Relaxed point defects in LiSb3O8 (P21/c)

Each is one defect in a periodic cell, named by the atoms that it adds and removes. Nearby atoms may have rearranged, and its site needn't be the most stable one. Unless it was free, the lattice is the bulk crystal's, which may come from another functional.

Li in place of one O atom (Li9O63Sb24, charge +3), loosely relaxed in r2SCAN:
96
Lattice="5.6245 -9.4391 0.0249 -5.6245 -9.4391 -0.0249 -4.4236 0 -10.2557" pbc="T T T"
Li -4.397 -14.032 -10.185
Sb -1.608 -11.768 -10.234
Li -4.428 -9.44 -10.245
Sb -1.684 -7.061 -10.146
O -6.123 -8.423 -9.461
O -6.114 -3.735 -9.464
O -3.207 -3.218 -9.497
O -3.226 -17.326 -9.407
O -6.101 -13.129 -9.422
O -3.202 -12.57 -9.413
O -0.494 -8.434 -9.408
O -3.24 -7.927 -9.353
O -1.773 -15.48 -8.473
O -7.418 -10.769 -8.492
O 1.009 -10.382 -8.473
O -4.601 -15.031 -8.433
O -1.738 -10.751 -8.448
O -4.636 -10.351 -8.433
O -1.771 -6.038 -8.412
O -4.645 -5.712 -8.438
Sb -6.151 -9.34 -7.78
Sb -3.497 -2.362 -7.785
Sb -3.46 -16.392 -7.679
Sb -0.497 -14.092 -7.722
Sb -6.095 -14.032 -7.711
Sb -3.421 -11.685 -7.668
Sb -0.449 -9.349 -7.698
Sb -3.446 -7.021 -7.629
O -4.938 -3.343 -6.968
O -2.144 -13.117 -6.892
O -4.908 -12.685 -6.916
O -7.796 -8.402 -6.894
O -2.111 -8.401 -6.867
O 0.746 -8.029 -6.882
O -2.162 -3.673 -6.922
O -4.923 -8.097 -6.826
O -0.665 -14.998 -5.965
O 2.082 -10.969 -5.985
O -0.602 -10.27 -5.96
O -6.395 -10.218 -5.956
O -3.361 -15.53 -5.938
O -3.379 -10.743 -5.929
O -3.352 -6.096 -5.935
O -0.638 -5.48 -5.94
Li -4.841 -9.617 -5.319
Sb 3.129 -9.624 -5.254
Li -4.951 -6.714 -5.164
Sb -2.211 -14.153 -5.129
Li -4.991 -12.14 -5.061
Li 0.516 -11.891 -5.144
Sb -2.112 -9.423 -5.096
Li 0.563 -6.967 -5.13
Sb -2.229 -4.693 -5.136
O -3.768 -13.384 -4.258
O -1.08 -12.768 -4.298
O -3.746 -8.602 -4.275
O -1.02 -8.036 -4.276
O -3.831 -3.919 -4.315
O -1.119 -3.28 -4.319
O 1.955 -8.488 -4.245
O -5.146 -10.816 -3.419
O 3.346 -10.375 -3.376
O -2.311 -5.725 -3.353
O 0.438 -15.604 -3.325
O -2.263 -15.249 -3.338
O 0.505 -10.832 -3.312
O -2.275 -10.448 -3.339
O 0.469 -6.138 -3.304
Sb -0.995 -11.867 -2.575
Sb -1.018 -7.131 -2.555
Sb -1.009 -2.409 -2.59
Sb 1.669 -14.203 -2.531
Sb -3.943 -9.522 -2.535
Sb 1.667 -9.468 -2.496
Sb 1.632 -4.809 -2.493
Sb -0.969 -16.38 -2.279
O -5.577 -8.539 -1.966
O 0.129 -13.263 -1.81
O -2.699 -12.828 -1.792
O 0.183 -8.461 -1.767
O -2.726 -8.09 -1.784
O 0.145 -3.764 -1.818
O -2.722 -3.336 -1.803
O 2.971 -8.015 -1.722
O -1.24 -1.503 -0.872
O 1.589 -15.171 -0.849
O -1.241 -10.96 -0.848
O -3.984 -10.405 -0.829
O 1.701 -10.358 -0.785
O -1.284 -6.223 -0.837
O 1.635 -5.703 -0.776
O -1.269 -15.567 -0.606
Sb -2.814 -11.798 -0.03
Li 5.582 -9.456 0.013
Sb -2.856 -7.055 -0.015
Li -0.046 -4.739 -0.009

Li in place of one O atom (Li9O63Sb24, charge -1), loosely relaxed in r2SCAN:
96
Lattice="5.6245 -9.4391 0.0249 -5.6245 -9.4391 -0.0249 -4.4236 0 -10.2557" pbc="T T T"
Sb -1.642 -11.798 -10.227
Li 1.181 -9.427 -10.21
Li -4.431 -4.698 -10.235
O -6.074 -8.395 -9.495
O -3.202 -17.298 -9.444
O -6.111 -13.203 -9.448
O -3.189 -12.635 -9.369
O -0.474 -8.416 -9.381
O -3.208 -7.891 -9.379
O -6.094 -3.707 -9.418
O -3.215 -3.214 -9.367
O -7.386 -10.758 -8.575
O -1.738 -15.428 -8.472
O -4.606 -15.107 -8.476
O -4.567 -10.335 -8.513
O -1.728 -10.744 -8.448
O 1.039 -10.357 -8.427
O -1.744 -6.039 -8.45
O -4.62 -5.668 -8.415
Sb -6.115 -9.347 -7.822
Sb -3.397 -16.426 -7.688
Sb -6.067 -14.082 -7.719
Sb -0.458 -14.036 -7.675
Sb -3.421 -11.666 -7.683
Sb -0.43 -9.327 -7.686
Sb -3.411 -7.005 -7.658
Sb -3.397 -2.248 -7.654
O -7.725 -8.372 -7.08
O -4.853 -12.751 -6.954
O -2.126 -13.061 -6.875
O -2.1 -8.394 -6.863
O -4.877 -8.066 -6.871
O 0.752 -7.997 -6.886
O -2.097 -3.669 -6.891
O -4.88 -3.279 -6.912
O -6.223 -10.389 -6.22
O -3.367 -15.515 -5.964
O -0.615 -10.262 -5.953
O -3.333 -6.064 -5.957
O -3.347 -1.347 -5.951
O -0.689 -14.937 -5.939
O -3.388 -10.721 -5.946
O -0.623 -5.509 -5.939
Li -4.895 -9.555 -5.359
Li -5.116 -12.025 -5.159
Li -4.958 -6.624 -5.156
Sb -2.21 -18.815 -5.077
Sb -2.286 -14.1 -5.114
Li 0.632 -11.769 -5.082
Sb -2.137 -9.429 -5.081
Li 0.648 -7.121 -5.059
Sb -2.197 -4.687 -5.11
O -3.874 -13.258 -4.312
O -1.119 -12.737 -4.302
O -3.768 -8.616 -4.268
O -1.082 -8.017 -4.29
O -3.779 -3.869 -4.302
O -1.081 -3.312 -4.275
O 1.697 -8.629 -4.172
O -2.406 -15.077 -3.377
O -5.246 -10.744 -3.412
O 0.511 -15.557 -3.307
O 0.391 -10.872 -3.3
O -2.326 -10.459 -3.325
O 0.418 -6.123 -3.31
O -2.296 -5.726 -3.35
O 3.189 -10.543 -3.208
Sb -1.033 -16.713 -2.666
Sb -1.069 -2.386 -2.557
Sb 1.636 -14.221 -2.527
Sb -1.045 -11.904 -2.548
Sb -3.971 -9.519 -2.496
Sb 1.568 -9.532 -2.475
Sb -1.035 -7.142 -2.547
Sb 1.6 -4.78 -2.546
O 0.137 -13.229 -1.773
O -2.729 -12.834 -1.789
O 0.043 -8.54 -1.754
O -2.706 -8.079 -1.778
O 0.151 -3.713 -1.795
O -5.373 -8.502 -1.711
O -2.7 -3.41 -1.749
O 2.763 -8.183 -1.622
O -1.276 -15.748 -0.909
O 1.661 -15.094 -0.788
O -1.284 -10.995 -0.823
O 4.366 -10.962 -0.769
O -3.997 -10.507 -0.844
O 1.567 -10.496 -0.777
O -1.255 -6.2 -0.838
O 1.635 -5.662 -0.8
Li -0.073 -14.261 -0.049
Sb -2.85 -11.853 -0.012
Li -0.018 -9.443 -0.004
Sb 2.785 -7.067 -0.001
Sb -2.833 -7.022 -0.015

Li in place of one O atom (Li9O63Sb24, charge +2, atomic moments summing to 0.7 μB), loosely relaxed in r2SCAN:
96
Lattice="5.6245 -9.4391 0.0249 -5.6245 -9.4391 -0.0249 -4.4236 0 -10.2557" pbc="T T T"
Sb -7.271 -7.039 -10.266
Li -4.431 -14.106 -10.237
Sb -1.628 -11.792 -10.241
Li 1.171 -9.454 -10.223
Li -4.433 -9.434 -10.237
Sb -1.637 -7.056 -10.205
O -6.112 -3.733 -9.451
O -3.199 -3.213 -9.459
O -3.197 -17.331 -9.388
O -6.102 -13.163 -9.44
O -3.209 -12.595 -9.395
O -6.108 -8.405 -9.449
O -0.476 -8.43 -9.405
O -3.208 -7.909 -9.376
O -1.763 -15.471 -8.457
O -4.616 -15.058 -8.464
O -7.393 -10.767 -8.482
O -1.739 -10.75 -8.457
O 1.023 -10.374 -8.455
O -4.63 -10.341 -8.434
O -1.748 -6.038 -8.438
O -4.637 -5.698 -8.431
Sb -6.141 -9.324 -7.771
Sb -3.471 -2.336 -7.75
Sb -3.454 -16.39 -7.679
Sb -0.488 -14.079 -7.706
Sb -6.09 -14.044 -7.716
Sb -3.419 -11.677 -7.67
Sb -0.447 -9.343 -7.702
Sb -3.424 -7.014 -7.652
O -4.925 -3.323 -6.952
O -2.142 -13.094 -6.883
O -4.909 -12.685 -6.93
O -7.778 -8.379 -6.88
O -2.107 -8.398 -6.871
O 0.746 -8.022 -6.883
O -2.146 -3.669 -6.911
O -4.905 -8.081 -6.831
O -3.383 -15.504 -5.953
O -0.681 -14.974 -5.954
O 2.129 -10.921 -5.966
O -0.613 -10.27 -5.965
O -6.376 -10.216 -5.961
O -3.341 -6.086 -5.954
O -3.392 -10.728 -5.932
O -0.634 -5.483 -5.94
Li -4.843 -9.604 -5.295
Sb 3.174 -9.568 -5.203
Li -4.945 -6.693 -5.171
Sb -2.24 -14.129 -5.119
Li -5.022 -12.108 -5.08
Li 0.534 -11.874 -5.132
Sb -2.118 -9.418 -5.091
Li 0.566 -6.975 -5.123
Sb -2.223 -4.694 -5.125
O -3.807 -13.331 -4.272
O -1.091 -12.755 -4.299
O -3.743 -8.602 -4.259
O -1.029 -8.03 -4.281
O -3.818 -3.909 -4.311
O -1.112 -3.285 -4.309
O 1.878 -8.523 -4.241
O -2.328 -15.175 -3.363
O -5.167 -10.799 -3.411
O 3.323 -10.392 -3.351
O -2.308 -5.728 -3.351
O 0.465 -15.591 -3.319
O 0.475 -10.843 -3.327
O -2.281 -10.448 -3.332
O 0.457 -6.136 -3.298
Sb -1.006 -11.877 -2.566
Sb -1.019 -2.408 -2.579
Sb -1.03 -16.581 -2.523
Sb 1.642 -14.225 -2.531
Sb -3.94 -9.525 -2.509
Sb 1.618 -9.494 -2.484
Sb -1.026 -7.131 -2.55
Sb 1.635 -4.799 -2.51
O 0.147 -13.23 -1.793
O -2.704 -12.818 -1.791
O -5.469 -8.539 -1.828
O 0.118 -8.501 -1.77
O -2.713 -8.086 -1.771
O 0.153 -3.753 -1.808
O -2.717 -3.353 -1.806
O 2.865 -8.1 -1.708
O -1.259 -1.508 -0.856
O -1.25 -15.69 -0.815
O 1.642 -15.117 -0.806
O -1.241 -10.966 -0.837
O -3.97 -10.436 -0.813
O 1.644 -10.423 -0.789
O -1.263 -6.222 -0.829
O 1.653 -5.683 -0.783
Sb -2.809 -11.81 -0.019
Li -0.031 -4.732 -0.002

Li in place of one Sb atom (Li9O64Sb23, charge -4), loosely relaxed in r2SCAN:
96
Lattice="5.6245 -9.4391 0.0249 -5.6245 -9.4391 -0.0249 -4.4236 0 -10.2557" pbc="T T T"
O -6.144 -3.716 -9.458
O -3.217 -17.315 -9.421
O -6.118 -13.199 -9.447
O -6.129 -8.463 -9.441
O -0.508 -8.494 -9.433
O -3.22 -7.871 -9.423
O -3.201 -3.169 -9.415
O -3.199 -12.666 -9.342
O -1.71 -15.49 -8.466
O -7.319 -10.798 -8.492
O -1.696 -6.075 -8.487
O -4.561 -5.597 -8.452
O -4.542 -15.059 -8.441
O -1.688 -10.807 -8.397
O -4.564 -10.325 -8.417
O 1.081 -10.332 -8.417
Sb -3.387 -16.442 -7.665
Sb -6.059 -14.088 -7.724
Sb -0.458 -14.039 -7.714
Sb -3.396 -11.7 -7.669
Sb -0.446 -9.352 -7.701
Sb -6.085 -9.332 -7.7
Sb -3.389 -6.977 -7.699
Sb -3.386 -2.271 -7.67
O -7.753 -8.411 -6.96
O -4.9 -7.957 -6.959
O 0.688 -7.949 -6.964
O -4.906 -3.258 -6.957
O -2.128 -13.129 -6.886
O -4.917 -12.695 -6.944
O -2.145 -8.428 -6.919
O -2.127 -3.739 -6.914
O -3.342 -15.509 -5.967
O -0.623 -14.964 -5.981
O -6.285 -10.207 -5.964
O -0.616 -10.226 -5.954
O -3.332 -6.12 -5.955
O -0.616 -5.562 -5.975
O -3.317 -1.436 -5.957
O -3.33 -10.826 -5.927
Sb -2.199 -14.158 -5.11
Li -5.034 -11.786 -5.137
Li 0.651 -11.738 -5.058
Sb -2.187 -9.428 -5.099
Li -5.034 -7.095 -5.117
Sb -2.177 -4.767 -5.098
Sb 3.35 -9.434 -4.985
Li 0.706 -7.207 -5.046
O 1.849 -8.552 -4.388
O -1.13 -7.977 -4.354
O -3.805 -13.347 -4.325
O -1.092 -12.797 -4.295
O -3.809 -8.636 -4.317
O -6.642 -8.033 -4.328
O -3.781 -3.955 -4.316
O -1.026 -3.405 -4.308
O 0.456 -10.87 -3.38
O 3.427 -10.507 -3.351
O 0.451 -15.618 -3.278
O -2.31 -15.165 -3.345
O -5.081 -10.943 -3.326
O -2.315 -10.433 -3.33
O 0.434 -6.104 -3.337
O -2.305 -5.786 -3.333
Sb -1.076 -16.639 -2.553
Sb -0.906 -11.81 -2.581
Sb -3.994 -9.527 -2.564
Sb -1.054 -2.413 -2.603
Sb 1.641 -14.26 -2.527
Li 1.56 -9.515 -2.541
Sb -0.952 -7.234 -2.534
Sb 1.626 -4.787 -2.549
O 0.144 -13.273 -1.781
O -2.703 -12.803 -1.815
O -5.492 -8.554 -1.816
O 0.085 -8.531 -1.76
O -2.781 -8.076 -1.793
O 2.934 -8.055 -1.783
O 0.143 -3.777 -1.809
O -2.69 -3.442 -1.8
O -1.211 -15.68 -0.803
O 1.654 -15.134 -0.786
O -1.23 -11.002 -0.801
O -3.938 -10.402 -0.816
O 1.657 -10.44 -0.75
O -1.285 -6.213 -0.833
O 1.674 -5.65 -0.801
O -1.184 -1.612 -0.816
Li 0.102 -9.49 -0.124
Sb 2.784 -7.129 -0.075
Li -0.013 -14.178 -0.004
Sb -2.816 -11.815 -0.04
Sb 2.741 -11.747 -0.035
Li 5.572 -9.489 -0.004
Sb -2.825 -7.081 -0.023
Li -0.058 -4.698 -0.038

Li in place of one Sb atom (Li9O64Sb23, charge -3, atomic moments summing to 0.8 μB), loosely relaxed in r2SCAN:
96
Lattice="5.6245 -9.4391 0.0249 -5.6245 -9.4391 -0.0249 -4.4236 0 -10.2557" pbc="T T T"
O -6.138 -3.726 -9.456
O -3.211 -17.315 -9.417
O -6.114 -13.194 -9.448
O -3.196 -12.659 -9.357
O -6.127 -8.466 -9.444
O -0.504 -8.485 -9.429
O -3.217 -7.864 -9.436
O -3.203 -3.167 -9.414
O -1.704 -15.495 -8.46
O -7.321 -10.793 -8.487
O -1.699 -6.071 -8.486
O -4.562 -5.597 -8.454
O -4.54 -15.059 -8.433
O -1.692 -10.804 -8.411
O -4.562 -10.327 -8.432
O 1.077 -10.334 -8.418
Sb -3.385 -16.442 -7.661
Sb -6.06 -14.082 -7.724
Sb -0.452 -14.042 -7.707
Sb -3.402 -11.701 -7.675
Sb -0.444 -9.352 -7.701
Sb -6.076 -9.337 -7.704
Sb -3.395 -6.976 -7.703
Sb -3.388 -2.271 -7.672
O -4.899 -7.96 -6.958
O -4.906 -3.253 -6.952
O -2.132 -13.131 -6.889
O -4.914 -12.696 -6.945
O -7.753 -8.422 -6.946
O -2.145 -8.426 -6.928
O 0.699 -7.962 -6.949
O -2.13 -3.73 -6.912
O -0.621 -14.953 -5.968
O -6.266 -10.218 -5.967
O -3.335 -6.119 -5.956
O -0.62 -5.555 -5.975
O -3.326 -1.425 -5.953
O -3.332 -15.531 -5.948
O -3.339 -10.825 -5.935
O -0.626 -10.224 -5.948
Sb -2.2 -14.152 -5.109
Li -5.029 -11.796 -5.139
Li 0.652 -11.73 -5.058
Sb -2.212 -9.42 -5.121
Li 0.687 -7.199 -5.056
Li -5.044 -7.091 -5.122
Sb -2.187 -4.759 -5.104
Sb 3.379 -9.459 -5.001
O 1.82 -8.603 -4.379
O -1.131 -7.989 -4.358
O -1.073 -17.452 -4.307
O -3.805 -13.347 -4.322
O -1.09 -12.768 -4.299
O -3.82 -8.635 -4.313
O -3.788 -3.946 -4.312
O -1.034 -3.399 -4.311
O 3.419 -10.5 -3.352
O 0.448 -15.618 -3.279
O -2.304 -15.15 -3.34
O -5.084 -10.94 -3.327
O 0.5 -10.873 -3.308
O -2.296 -10.426 -3.34
O 0.448 -6.137 -3.327
O -2.305 -5.781 -3.337
Sb -0.954 -11.825 -2.573
Sb -3.996 -9.53 -2.561
Sb -1.055 -2.415 -2.607
Sb -1.076 -16.627 -2.543
Sb 1.643 -14.262 -2.531
Li 1.625 -9.507 -2.51
Sb -0.975 -7.233 -2.55
Sb 1.622 -4.793 -2.547
O 0.15 -13.253 -1.797
O -2.71 -12.798 -1.812
O -5.496 -8.553 -1.825
O 0.067 -8.581 -1.806
O -2.776 -8.08 -1.798
O 2.927 -8.041 -1.783
O 0.134 -3.785 -1.816
O -2.696 -3.433 -1.801
O -1.2 -15.67 -0.798
O 1.666 -15.128 -0.787
O -1.231 -10.997 -0.805
O -3.936 -10.401 -0.816
O 1.668 -10.438 -0.764
O -1.261 -6.243 -0.836
O 1.677 -5.644 -0.799
O -1.188 -1.605 -0.821
Li 0.094 -9.494 -0.116
Sb 2.797 -7.112 -0.067
Li -0.009 -14.174 -0.002
Sb -2.817 -11.811 -0.029
Sb 2.758 -11.763 -0.031
Li 5.571 -9.485 -0.004
Sb -2.821 -7.082 -0.02
Li -0.053 -4.702 -0.035

Sb in place of one O atom (Li8O63Sb25, charge +1), loosely relaxed in r2SCAN:
96
Lattice="5.6245 -9.4391 0.0249 -5.6245 -9.4391 -0.0249 -4.4236 0 -10.2557" pbc="T T T"
Sb -7.272 -11.927 -10.264
Li -4.425 -4.755 -10.253
Sb -1.627 -11.796 -10.219
Li -4.422 -0.069 -10.224
O -6.088 -8.515 -9.502
O -6.059 -3.715 -9.453
O -3.2 -17.38 -9.439
O -6.093 -13.258 -9.438
O -3.156 -12.692 -9.381
O -0.469 -8.457 -9.399
O -3.206 -7.929 -9.418
O -3.21 -3.294 -9.356
O -1.714 -15.504 -8.488
O -4.582 -15.151 -8.452
O -7.376 -10.867 -8.539
O -4.568 -10.414 -8.535
O -1.724 -6.068 -8.462
O -1.732 -10.781 -8.45
O 1.024 -10.445 -8.414
O -4.587 -5.66 -8.414
Sb -0.493 -14.07 -7.761
Sb -6.112 -9.466 -7.825
Sb -3.391 -16.503 -7.7
Sb -6.043 -14.121 -7.704
Sb -3.427 -11.729 -7.698
Sb -0.431 -9.366 -7.71
Sb -3.347 -6.998 -7.735
Sb -3.406 -2.331 -7.653
O -7.669 -8.404 -7.064
O -4.822 -8.074 -7.056
O -2.145 -13.16 -6.904
O -4.865 -12.789 -6.924
O -2.111 -8.416 -6.885
O 0.768 -8.069 -6.895
O -2.134 -3.788 -6.869
O -4.905 -3.355 -6.859
O -6.148 -10.357 -6.148
O -3.351 -15.61 -5.963
O -3.339 -10.847 -5.96
O -0.628 -10.281 -5.981
O -0.666 -5.641 -5.962
O -3.269 -1.382 -5.979
O -0.67 -14.935 -5.944
O -3.478 -6.191 -5.881
Li -5.064 -11.763 -5.166
Sb -2.406 -14.133 -5.13
Li 0.416 -13.636 -5.104
Li 0.729 -11.214 -5.1
Sb -2.186 -9.506 -5.129
Sb -7.745 -9.438 -5.093
Sb -5.208 -7.298 -5.112
Li 0.648 -7.243 -5.06
Sb -2.125 -4.736 -5.058
O -3.933 -13.276 -4.306
O -1.125 -12.844 -4.318
O -3.8 -8.664 -4.292
O -1.128 -8.101 -4.302
O -1.023 -3.359 -4.268
O 1.694 -8.747 -4.202
O -3.683 -3.874 -4.249
O -2.442 -15.127 -3.4
O -5.234 -10.816 -3.354
O -2.36 -10.523 -3.361
O -5.056 -6.054 -3.41
O 0.369 -10.933 -3.289
O 0.406 -6.19 -3.332
O -2.285 -5.79 -3.336
O 3.203 -10.622 -3.219
Sb -1.11 -16.796 -2.557
Sb -1.061 -11.976 -2.552
Sb -1.02 -7.236 -2.557
Sb 1.571 -4.836 -2.552
Sb -3.976 -9.616 -2.476
Sb 1.58 -9.605 -2.491
Sb -3.912 -4.802 -2.478
Sb -1.042 -2.441 -2.541
O 0.151 -13.291 -1.79
O -2.734 -12.902 -1.794
O 0.078 -8.599 -1.76
O -2.703 -8.172 -1.802
O 0.14 -3.786 -1.767
O -5.346 -8.535 -1.706
O -2.67 -3.452 -1.715
O 2.793 -8.237 -1.627
O -1.276 -15.77 -0.871
O 1.652 -15.203 -0.788
O -1.293 -11.061 -0.838
O -3.994 -10.563 -0.804
O 1.569 -10.535 -0.786
O -1.261 -6.295 -0.844
O 1.631 -5.728 -0.815
O -1.252 -1.54 -0.8
Li -0.043 -14.273 -0.017
Li -0.04 -9.519 -0.028
Sb -2.825 -7.139 -0.025
Sb 2.777 -7.111 -0.004

Sb in place of one O atom (Li8O63Sb25, charge +3), loosely relaxed in r2SCAN:
96
Lattice="5.6245 -9.4391 0.0249 -5.6245 -9.4391 -0.0249 -4.4236 0 -10.2557" pbc="T T T"
Sb -7.23 -11.892 -10.263
Sb -1.63 -11.806 -10.232
Li -4.424 -0.043 -10.231
O -6.071 -3.733 -9.469
O -3.186 -17.41 -9.373
O -6.087 -13.24 -9.443
O -3.175 -12.674 -9.386
O -6.124 -8.527 -9.447
O -0.448 -8.455 -9.416
O -3.184 -7.936 -9.442
O -3.19 -3.288 -9.412
O -1.727 -15.548 -8.456
O -4.6 -15.121 -8.457
O -1.744 -10.776 -8.466
O -4.625 -10.418 -8.466
O -1.714 -6.066 -8.47
O -7.371 -10.881 -8.431
O 1.017 -10.454 -8.424
O -4.592 -5.667 -8.418
Sb -0.52 -14.097 -7.777
Sb -6.133 -9.448 -7.761
Sb -3.342 -7.004 -7.764
Sb -3.441 -16.466 -7.683
Sb -6.061 -14.092 -7.704
Sb -3.426 -11.732 -7.686
Sb -0.445 -9.369 -7.727
Sb -3.463 -2.396 -7.712
O -4.826 -8.086 -7.065
O -2.159 -13.168 -6.907
O -4.917 -12.731 -6.909
O -7.724 -8.418 -6.863
O -2.113 -8.408 -6.894
O 0.759 -8.082 -6.887
O -2.174 -3.797 -6.879
O -4.942 -3.384 -6.874
O -3.384 -15.578 -5.957
O -0.685 -14.959 -5.955
O -3.36 -10.821 -5.958
O -0.632 -10.281 -5.999
O -0.671 -5.619 -5.961
O -3.384 -1.502 -5.977
O -6.215 -10.153 -5.878
O -3.477 -6.2 -5.889
Li 0.558 -11.423 -5.158
Sb -2.376 -14.136 -5.126
Li 0.423 -13.719 -5.123
Li -4.999 -11.807 -5.098
Sb 3.295 -9.59 -5.138
Sb -2.17 -9.494 -5.132
Sb -5.136 -7.299 -5.126
Li 0.578 -7.111 -5.113
Sb -2.135 -4.735 -5.058
O -3.9 -13.3 -4.287
O -1.083 -12.826 -4.337
O -3.768 -8.656 -4.278
O 1.859 -8.642 -4.253
O -1.087 -8.098 -4.303
O -1.055 -3.316 -4.296
O -3.713 -3.914 -4.247
O 0.53 -15.545 -3.356
O -2.381 -15.143 -3.394
O -2.319 -10.508 -3.359
O -5.167 -10.861 -3.326
O 0.438 -10.91 -3.339
O 3.314 -10.49 -3.321
O 0.449 -6.207 -3.314
O -2.288 -5.79 -3.332
Sb -1.122 -16.821 -2.612
Sb -1.028 -11.948 -2.566
Sb -1.013 -7.222 -2.556
Sb -3.95 -9.614 -2.466
Sb 1.597 -9.585 -2.49
Sb -3.921 -4.823 -2.473
Sb 1.614 -4.843 -2.532
Sb -0.999 -2.463 -2.543
O 0.16 -13.284 -1.806
O -2.716 -12.866 -1.801
O 0.09 -8.606 -1.789
O -2.699 -8.165 -1.791
O 0.136 -3.831 -1.778
O -2.685 -3.413 -1.767
O -5.361 -8.536 -1.748
O 2.798 -8.22 -1.669
O -1.251 -15.797 -0.932
O 1.659 -15.192 -0.766
O -1.246 -11.04 -0.842
O -3.95 -10.504 -0.757
O 1.592 -10.526 -0.808
O -1.255 -6.318 -0.824
O 1.665 -5.72 -0.799
O -1.264 -1.531 -0.84
Li -0.041 -14.24 -0.022
Li -0.035 -9.504 -0.002
Sb -2.833 -7.152 -0.015
Sb 2.81 -7.105 -0.01
Li -0.005 -4.791 -0.016

Sb in place of one O atom (Li8O63Sb25, charge +5), loosely relaxed in r2SCAN:
96
Lattice="5.6245 -9.4391 0.0249 -5.6245 -9.4391 -0.0249 -4.4236 0 -10.2557" pbc="T T T"
Li -4.382 -9.444 -10.242
O -6.075 -13.217 -9.483
O -0.455 -8.479 -9.466
O -6.075 -3.758 -9.493
O -3.193 -12.597 -9.42
O -6.031 -8.413 -9.355
O -8.79 -7.983 -9.444
O -3.167 -7.909 -9.405
O -3.214 -3.33 -9.436
O -1.756 -15.517 -8.51
O -4.539 -15.071 -8.481
O -7.396 -10.927 -8.544
O -1.713 -10.782 -8.471
O 1.034 -10.462 -8.453
O -1.644 -6.04 -8.523
O -4.52 -10.209 -8.353
O -4.656 -5.811 -8.393
Sb -0.531 -14.112 -7.797
Sb -6.254 -9.553 -7.841
Sb -0.421 -9.38 -7.757
Sb -3.437 -16.465 -7.723
Sb -6.006 -14.049 -7.743
Sb -3.391 -11.69 -7.688
Sb -3.205 -6.903 -7.746
Sb -3.465 -2.416 -7.731
O -4.903 -12.658 -6.956
O -2.143 -13.205 -6.929
O -7.729 -8.44 -6.94
O -2.183 -8.425 -6.906
O 0.731 -8.047 -6.943
O -2.128 -3.774 -6.922
O -4.93 -3.425 -6.902
O -3.34 -15.631 -5.968
O -0.651 -15.039 -5.962
O -0.61 -10.252 -6.017
O -6.177 -10.155 -5.978
O -0.597 -5.585 -6.009
O -3.318 -1.487 -6.022
O -3.307 -10.865 -5.926
O -3.355 -6.094 -5.921
Sb -5.068 -7.365 -5.335
Sb -2.337 -14.188 -5.156
Li 0.455 -13.738 -5.167
Li 0.61 -11.402 -5.174
Sb -2.266 -0.106 -5.167
Li -4.942 -11.829 -5.105
Sb -2.156 -9.506 -5.129
Li 0.605 -7.153 -5.135
Sb -2.058 -4.704 -5.093
O -1.072 -12.855 -4.373
O -1.078 -17.52 -4.319
O -3.858 -13.385 -4.306
O 1.833 -8.692 -4.308
O -3.8 -8.635 -4.307
O -1.093 -8.101 -4.317
O -3.687 -3.929 -4.285
O -1.005 -3.299 -4.316
O -5.132 -6.251 -3.582
O -2.3 -15.23 -3.386
O -5.153 -10.857 -3.361
O -2.322 -10.5 -3.375
O 3.334 -10.496 -3.354
O 0.447 -6.214 -3.359
O -2.273 -5.798 -3.369
O 0.45 -10.924 -3.332
Sb -1.017 -11.963 -2.603
Sb -0.997 -7.237 -2.572
Sb 1.602 -4.879 -2.552
Sb -0.982 -2.451 -2.562
Sb -1.041 -16.604 -2.537
Sb -3.964 -9.601 -2.501
Sb 1.639 -9.578 -2.547
Sb -3.873 -4.825 -2.54
O 0.137 -13.39 -1.914
O -2.713 -12.914 -1.861
O -5.436 -8.492 -1.864
O 0.179 -8.557 -1.789
O -2.682 -8.2 -1.785
O 2.941 -8.139 -1.811
O 0.151 -3.834 -1.804
O -2.687 -3.404 -1.787
O 1.613 -15.267 -0.89
O -1.263 -11.078 -0.871
O -1.259 -6.31 -0.855
O -1.229 -1.54 -0.853
O -1.22 -15.693 -0.849
O -3.981 -10.508 -0.806
O 1.676 -10.43 -0.814
O 1.659 -5.763 -0.827
Sb -2.854 -11.952 -0.093
Sb 2.826 -7.126 -0.051
Li -0.029 -4.799 -0.056
Li 0.005 -14.167 -0.029
Sb 2.818 -11.79 0
Sb -2.824 -7.138 -0.038
Li -0.006 -0.056 -0.017
